Relaxed structures: In0.8125Ga0.1875As/In0.3125Al0.6875As0.5P0.5 on InP(001)

Each layer is strained to the substrate's lattice, and an alloy is one quasirandom cell.

A superlattice of the two layers (Al15As36Ga5In28P12), relaxed in r2SCAN:
96
Lattice="8.3226 0 0 0 8.3226 0 0 0 34.8392" pbc="T T T"
Ga 4.161 4.215 0.85
In 8.321 4.235 0.777
In 0.008 8.229 0.827
In 4.156 8.27 0.823
As 2.16 4.177 2.25
As 6.162 4.284 2.298
As 6.229 8.189 2.412
As 2.091 8.312 2.382
In 6.217 2.11 3.798
In 2.112 2.126 3.855
In 2.11 6.2 3.885
Ga 6.2 6.197 3.859
As 8.311 2.084 5.346
As 8.214 6.221 5.277
As 4.181 2.177 5.443
As 4.259 6.142 5.39
Ga 4.188 4.169 6.875
In 8.306 4.172 6.886
In 4.181 8.309 6.879
In 8.3 8.297 6.881
As 2.187 4.173 8.319
As 6.142 4.159 8.352
As 2.09 8.318 8.434
As 6.231 0.001 8.469
In 2.126 2.121 9.97
In 6.205 2.12 9.975
In 2.124 6.208 9.966
In 6.202 6.203 9.97
As 8.315 2.097 11.494
As 8.321 6.224 11.476
As 4.179 2.174 11.618
As 4.166 6.155 11.599
Ga 4.182 4.177 13.046
In 8.284 8.311 13.043
In 8.296 4.171 13.07
In 4.189 8.315 13.083
As 2.192 4.158 14.459
As 2.065 0.015 14.571
As 6.126 4.239 14.569
As 6.245 8.241 14.701
In 2.128 2.122 16.084
In 6.195 2.123 16.143
In 2.112 6.213 16.055
Ga 6.194 6.196 16.076
As 8.231 6.117 17.471
As 0.029 2.207 17.62
As 4.24 6.24 17.592
As 4.129 2.086 17.761
Al 0.043 4.211 19.006
Al 4.115 4.217 19.018
In 0.004 8.279 18.96
Al 4.156 8.273 19.009
As 6.246 4.186 20.293
P 2.075 4.308 20.33
P 2.182 8.194 20.348
P 6.139 8.309 20.296
In 2.115 2.082 21.681
In 6.203 2.033 21.777
Al 2.074 6.265 21.759
In 6.244 6.302 21.833
P 0.122 6.367 23.15
As 0.028 1.967 23.237
As 4.04 6.252 23.28
As 4.128 2.075 23.355
In 0.027 4.231 24.568
Al 4.139 4.18 24.628
Al 0.077 8.257 24.61
Al 4.093 8.307 24.677
As 6.155 4.181 26.023
P 2.065 8.306 25.987
As 6.263 8.298 25.953
As 2.172 4.171 26.064
Al 2.057 2.02 27.287
Al 6.265 2.069 27.325
Al 2.102 6.297 27.324
Al 6.22 6.252 27.361
P 0.017 6.172 28.528
P 0.026 2.15 28.554
P 4.142 6.28 28.629
As 4.132 2.042 28.66
Al 0.076 4.179 29.847
Al 4.085 4.228 29.897
In 0.022 8.307 29.963
Al 4.139 8.254 30
As 6.256 4.178 31.094
P 2.065 4.266 31.224
P 6.138 8.304 31.27
P 2.185 8.218 31.375
In 2.119 2.121 32.686
In 6.2 2.093 32.666
Al 2.059 6.204 32.676
In 6.263 6.226 32.718
As 4.055 6.126 34.148
P 0.114 6.245 34.056
As 8.307 2.059 34.181
As 4.177 2.193 34.302
